Relaxed surfaces of TbPaNa8Mo8O32 (I-4)

Miller indices refer to the conventional cell with roughly a = 11.3 Å, c = 11.7 Å. A slab's termination, or an adsorbate's site, needn't be the most stable one. Unless it was free, the lattice is the bulk crystal's, which may come from another functional.

A (001) slab (16 Mo, 16 Na, 64 O, 2 Pa and 2 Tb atoms), relaxed in r2SCAN with the first 38 atoms held:
100
Lattice="11.2949 0 0 0 11.2949 0 0 0 26.6357" pbc="T T F"
O 1.931 4.713 11.082
O 9.363 6.582 11.082
Na 6.956 3.167 11.49
Na 4.339 8.128 11.49
Mo 10.29 2.051 11.795
Pa 0 5.647 11.85
Mo 1.005 9.244 11.795
Mo 3.597 4.643 11.905
Mo 7.698 6.652 11.905
Na 2.481 1.308 12.21
Na 8.814 9.987 12.21
O 10.36 3.716 12.618
O 0.935 7.579 12.618
O 7.389 5.176 12.755
O 3.906 6.119 12.755
O 10.007 0.704 12.918
O 1.288 10.591 12.918
O 3.623 3.323 13.039
O 7.672 7.972 13.039
O 7.647 2.346 13.597
O 3.648 8.949 13.597
O 1.272 5 13.665
O 10.023 6.295 13.665
O 3.888 0.462 13.878
O 7.407 10.833 13.878
O 0.972 2.016 13.981
O 10.323 9.279 13.981
Na 8.803 4.313 14.431
Na 2.492 6.982 14.431
Mo 7.692 1.021 14.728
Mo 3.603 10.274 14.728
Tb 0 0 14.773
Mo 1.021 3.603 14.819
Mo 10.274 7.692 14.819
Na 4.313 2.492 15.115
Na 6.982 8.803 15.115
O 9.279 0.972 15.566
O 2.016 10.323 15.566
O 9.238 3.21 7.838
O 2.057 8.085 7.838
O 4.099 0.906 7.971
O 1.738 5.281 8.006
O 9.557 6.014 8.006
O 7.196 10.389 7.971
O 4.847 3.744 8.147
O 6.447 7.551 8.147
Na 7.952 1.234 8.575
Na 3.343 10.061 8.575
Mo 9.264 4.572 8.894
Mo 2.031 6.722 8.894
Mo 4.581 2.185 9.042
Tb 5.647 5.647 9.031
Mo 6.714 9.109 9.042
Na 1.346 3.273 9.299
Na 9.948 8.022 9.299
O 7.625 4.701 9.652
O 3.67 6.594 9.652
O 6.091 1.741 9.831
O 5.204 9.554 9.831
O 10.665 4.351 10.087
O 0.63 6.944 10.087
O 3.258 2.335 10.227
O 8.037 8.96 10.227
O 8.961 2.011 10.677
O 2.333 9.283 10.677
O 0.46 1.721 10.938
O 5.012 4.406 10.872
O 6.283 6.889 10.872
O 10.835 9.574 10.938
O 10.837 3.889 15.688
O 0.458 7.406 15.688
O 6.246 1.258 15.861
O 5.049 10.037 15.861
O 2.348 3.647 15.964
O 8.947 7.648 15.964
O 0.678 1.301 16.632
O 7.99 3.386 16.553
O 3.305 7.908 16.553
O 10.617 9.994 16.632
O 5.179 3.901 16.964
O 6.116 7.393 16.964
O 3.747 0.93 17.113
O 7.548 10.365 17.113
Na 10.005 2.374 17.265
Na 1.29 8.921 17.265
Pa 5.647 0 17.554
Mo 6.684 3.455 17.728
Mo 4.611 7.84 17.728
Mo 1.997 1.067 17.805
Mo 9.298 10.228 17.805
Na 3.204 4.451 18.024
Na 8.091 6.844 18.024
O 6.404 1.781 18.56
O 4.891 9.514 18.56
O 9.591 0.391 18.67
O 1.704 10.904 18.67
O 7.138 4.702 18.833
O 4.157 6.593 18.833
O 2.02 2.422 18.872
O 9.275 8.873 18.872

A (100) slab (16 Mo, 16 Na, 64 O, 2 Pa and 2 Tb atoms), relaxed in r2SCAN with the first 58 atoms held:
100
Lattice="11.2949 0 0 0 11.6935 0 0 0 31.0336" pbc="T T F"
O 10.023 1.108 12.046
O 3.906 2.019 12.221
O 9.535 6.742 12.231
Pa 0 2.923 12.693
Tb 5.647 5.847 12.693
O 7.389 2.019 13.165
O 1.76 6.742 13.155
O 1.272 1.108 13.34
O 6.935 7.702 13.397
O 1.931 3.691 13.628
Mo 3.597 2.868 13.698
O 7.664 5.054 13.665
Mo 9.251 5.892 13.714
Na 8.803 0.342 14.028
O 4.943 3.992 13.981
O 10.648 4.739 13.965
Na 3.167 8.411 14.001
O 5.176 9.675 14.435
O 10.833 10.798 14.453
O 10.36 2.156 14.624
O 4.676 6.639 14.709
Mo 6.652 8.825 14.744
O 7.972 9.959 14.718
O 2.346 10.517 14.693
Mo 1.021 11.648 14.737
O 3.623 1.734 15.017
O 9.295 7.023 15.039
Na 6.956 3.283 15.174
Na 1.335 5.505 15.185
Na 4.313 11.352 15.849
Na 9.987 9.13 15.86
O 7.647 1.177 15.995
O 2.025 7.581 16.016
O 0.972 0.792 16.324
Mo 10.29 2.979 16.29
O 8.971 4.112 16.316
O 3.301 4.67 16.341
Mo 4.627 5.801 16.296
O 6.582 8.002 16.409
O 0.472 3.828 16.599
O 6.109 4.951 16.581
Na 2.481 2.564 17.032
Na 8.139 6.189 17.006
O 0.704 9.838 17.053
O 6.295 10.586 17.069
Mo 7.692 0.045 17.32
Mo 2.051 8.715 17.336
O 3.716 9.538 17.406
O 9.279 10.901 17.369
O 10.007 1.855 17.636
O 4.376 6.955 17.693
O 3.888 0.895 17.879
O 9.553 7.866 17.869
Tb 0 0 18.341
Pa 5.647 8.77 18.341
O 7.407 0.895 18.802
O 1.742 7.866 18.812
O 6.919 6.955 18.988
O 0.748 4.245 8.747
O 2.975 2.48 8.945
O 10.365 0.234 9.225
Mo 1.846 3.464 9.813
Na 4.97 2.911 10.069
Na 10.382 5.403 10.18
O 7.412 1.893 10.383
O 1.332 7.25 10.482
O 3.108 4.598 10.583
Mo 10.408 11.405 10.848
O 1.02 2.188 10.88
O 9.289 10.097 11.104
O 0.695 10.669 11.239
Na 2.411 0.382 11.339
O 6.404 4.19 11.394
O 0.811 4.705 11.477
O 9.376 3.724 11.649
Mo 2.152 6.18 11.55
Mo 7.694 2.931 11.707
O 3.917 6.701 11.671
Na 10.957 8.56 11.681
Mo 9.248 8.778 19.327
O 1.73 0.854 19.362
Na 5.985 2.714 19.352
O 7.566 9.571 19.385
Mo 3.495 0.333 19.483
O 10.538 10.036 19.64
O 4.837 10.552 19.556
Na 3.236 6.228 19.694
O 4.953 4.823 19.795
O 7.653 4.25 19.93
Mo 6.534 5.558 20.185
O 4.628 8.035 20.153
O 2.54 10.445 20.45
O 4.316 1.403 20.552
O 9.531 7.74 20.651
Na 6.56 11.25 20.854
Na 0.678 8.758 20.964
Mo 3.801 9.311 21.22
O 6.577 6.08 21.809
O 2.672 8.327 22.089
O 4.9 10.091 22.286

A (301) slab (24 Mo, 24 Na, 96 O, 3 Pa and 3 Tb atoms), relaxed in r2SCAN with the first 61 atoms held:
150
Lattice="11.2949 0 0 5.6475 18.427 0 0 0 28.734" pbc="T T F"
O 5 6.225 12.094
O 9.27 3.042 12.175
Mo 3.603 7.399 12.208
Na 9.96 0.811 12.33
O 12.583 9.219 12.462
O 15.671 14.487 12.738
Na 12.603 4.468 12.798
O 2 2.212 12.934
Mo 13.346 16.273 12.937
O 11.999 17.429 13.012
O 6.619 1.745 13.13
O 9.553 15.301 13.184
Na 8.814 9.709 13.254
O 15.011 17.034 13.256
O 6.295 18.135 13.256
O 10.323 7.805 13.385
Na 6.982 6.58 13.49
O 9.279 18.343 13.639
Mo 2.044 0.729 13.849
Mo 4.643 3.837 13.767
O 3.648 8.07 13.816
Pa 5.647 16.017 13.911
O 6.919 14.091 13.97
O 3.323 4.908 14.14
Mo 12.299 9.876 14.088
O 10.823 10.779 14.054
O 13.037 15.012 14.082
Na 8.128 3.214 14.347
O 6.119 4.55 14.322
O 8.949 5.431 14.335
O 13.619 10.963 14.41
O 5.185 11.843 14.415
Na 14.45 13.151 14.39
O 9.535 1.367 14.641
O 11.757 5.625 14.649
Mo 10.274 6.522 14.639
O 7.993 11.502 14.557
O 4.36 2.355 14.705
Tb 5.647 0.373 14.807
Mo 9.244 15.657 14.85
O 7.672 8.302 14.918
Mo 6.668 12.565 14.947
O 7.579 16.462 15.035
Na 4.339 9.824 15.243
Na 2.492 6.673 15.433
O 12.229 8.582 15.421
O 1.76 1.084 15.521
O 4.713 14.694 15.514
O 10.591 16.639 15.464
O 13.311 17.748 15.489
O 16.295 17.356 15.678
Mo 9.251 0.103 15.792
O 9.27 14.173 15.759
Na 9.96 11.942 15.914
O 6.935 1.923 16.046
O 10.023 7.191 16.322
Na 12.603 15.599 16.382
Mo 7.698 8.976 16.521
O 13.294 13.343 16.518
O 6.352 10.133 16.596
O 6.619 12.876 16.714
O 1.782 4.321 7.71
O 9.82 11.785 8.776
O 7.061 16.374 9.07
Mo 2.037 4.974 9.249
O 7.68 9.387 9.311
O 12.38 6.468 9.437
O 3.927 5.153 9.474
O 6.481 6.708 9.512
Na 7.557 11.647 9.49
O 9.491 4.204 9.641
O 15.702 14.985 9.853
Na 14.649 17.069 9.877
O 11.026 9.473 10.12
Na 13.232 13.792 10.053
Mo 7.683 7.935 10.237
Mo 10.51 11.186 10.247
O 6.771 2.979 10.288
O 9.308 7.232 10.282
O 1.609 3.773 10.437
O 16.542 18.116 10.397
Pa 5.756 4.927 10.488
Mo 6.708 17.151 10.543
O 11.968 12.114 10.647
O 5.182 0.709 10.846
O 15.02 12.514 10.83
Na 3.029 1.934 10.855
O 6.47 13.145 10.856
O 8.093 18.166 10.944
O 7.973 0.412 10.965
O 3.776 8.645 11.027
Na 13.812 10.607 11.011
Mo 4.857 13.828 11.081
Tb 11.398 7.544 11.187
Mo 9.292 4.54 11.288
O 13.259 15.662 11.297
Mo 6.649 1.471 11.353
O 9.223 11.399 11.458
O 7.577 5.301 11.587
Na 10.009 17.194 11.778
O 4.691 3.543 11.921
O 10.701 5.462 11.883
O 7.268 8.366 11.871
O 6.484 15.829 11.867
O 2.074 6.537 11.965
Na 8.36 13.459 12.217
Na 3.178 2.54 16.689
O 4.067 7.995 16.793
O 9.294 9.829 16.768
O 4.677 0.586 16.881
O 11.842 10.886 16.873
Na 6.934 17.612 16.988
O 3.611 11.016 17.119
O 2.037 5 17.287
O 9.392 0.694 17.433
Mo 13.333 11.855 17.431
Mo 4.652 14.905 17.37
Pa 11.232 8.869 17.526
Mo 6.52 2.584 17.677
O 7.505 7.739 17.707
O 14.629 15.972 17.746
O 8.818 16.602 17.688
Na 8.773 5.799 17.757
O 4.908 3.284 17.93
O 7.67 3.894 17.912
Na 8.272 14.429 17.887
O 6.114 15.648 17.918
Mo 10.176 17.668 18.123
O 10.676 4.254 18.193
O 11.675 16.741 18.245
Tb 5.563 11.43 18.253
O 9.67 12.572 18.298
O 4.471 13.418 18.331
Mo 3.647 8.401 18.433
O 13.219 9.063 18.374
Mo 12.106 5.224 18.524
O 11.487 6.971 18.598
Na 9.365 2.547 18.727
Na 13.548 17.742 18.819
O 6.993 1.431 18.91
O 13.156 12.19 19.08
O 4.788 9.538 19.181
O 10.343 9.8 19.223
Na 3.821 4.703 19.296
O 3.627 6.935 19.339
O 7.507 11.045 19.272
Mo 9.273 11.335 19.461
O 9.792 18.404 19.618
O 1.538 4.677 19.989
O 9.528 11.969 21.005

A (101) slab (16 Mo, 16 Na, 64 O, 2 Pa and 2 Tb atoms), relaxed in r2SCAN with the first 65 atoms held:
100
Lattice="9.8981 0 0 3.4536 9.276 0 0 0 34.3186" pbc="T T F"
Pa 1.495 1.039 12.047
Na 2.764 7.171 12.049
O 9.226 0.321 12.394
Mo 9.947 4.414 12.732
O 7.509 2.761 12.829
O 3.584 1.352 12.903
O 11.355 5.423 12.893
O 6.492 0.069 13.209
O 4.271 4.151 13.179
O 10.371 2.68 13.253
Mo 7.891 1.095 13.376
O 8.677 5.171 13.716
Tb 6.444 4.477 14.078
Na 8.628 7.587 14.082
O 1.518 0.266 14.223
O 6.317 6.844 14.227
O 3.434 7.12 14.368
Mo 4.088 1.617 14.673
Mo 4.944 7.822 14.844
O 5.682 2.379 14.861
Na 2.768 4.944 14.919
O 8.397 1.1 15.033
O 4.186 0.078 15.479
O 2.92 2.603 15.485
Na 10.529 2.064 15.633
O 10.559 4.479 15.885
O 5.016 5.053 15.874
O 7.681 4.153 16.079
O 8.928 6.765 16.253
Mo 9.109 5.086 16.639
O 5.007 7.92 16.583
Na 7.092 1.906 16.801
Na 7.281 8.093 17.418
Mo 5.282 4.893 17.623
O 9.383 2.108 17.674
O 5.446 3.209 17.991
O 6.758 5.833 18.249
O 9.369 4.96 18.445
O 3.844 5.501 18.392
Na 3.836 7.949 18.637
O 6.71 0.642 18.761
O 11.463 7.401 18.784
O 5.976 8.908 19.204
Na 11.648 5.058 19.338
Mo 9.451 2.187 19.411
O 8.656 7.562 19.376
Mo 10.277 8.383 19.579
O 1.074 2.867 19.882
O 9.394 0.508 19.987
O 8.055 3.244 20.033
Na 5.755 2.373 20.173
Pa 7.94 5.516 20.171
O 5.773 4.799 20.518
Mo 6.493 8.891 20.856
O 4.448 0.625 21.017
O 10.029 5.829 21.027
O 4.055 7.238 20.953
O 3.039 4.546 21.333
O 10.716 8.628 21.303
O 6.918 7.158 21.377
Mo 4.437 5.572 21.5
O 1.77 0.372 21.84
Na 1.721 2.788 22.206
Tb 12.889 8.954 22.202
O 7.962 4.744 22.347
O 8.851 0.394 7.799
Mo 8.88 0.315 9.5
O 6.607 6.84 9.549
O 12.044 7.955 9.987
O 0.675 0.928 10.141
O 7.566 1.317 10.144
Na 7.29 3.569 10.452
O 5.075 2.888 10.673
O 3.768 5.405 10.704
Na 5.561 0.543 11.004
O 9.402 4.418 11.11
O 2.265 2.959 11.243
Mo 6.577 6.956 11.235
Mo 3.854 3.862 11.441
O 8.056 7.75 11.72
O 5.234 8.152 11.79
O 6.483 5.297 11.913
O 9.183 1.932 22.642
O 6.344 2.295 22.676
Mo 10.499 6.136 22.769
Na 5.504 0.12 22.996
O 12.069 6.951 23.049
Mo 7.85 3.069 23.061
O 4.938 5.618 23.19
O 10.636 4.61 23.609
Na 7.091 6.553 23.603
O 9.321 7.108 23.592
O 6.972 8.788 24.087
O 3.985 8.725 24.234
O 2.007 2.004 24.48
Na 3.605 6.559 24.72
Mo 2.08 0.265 24.796
O 7.944 3.273 24.783
Na 10.172 3.139 25.247
O 2.119 0.023 26.495
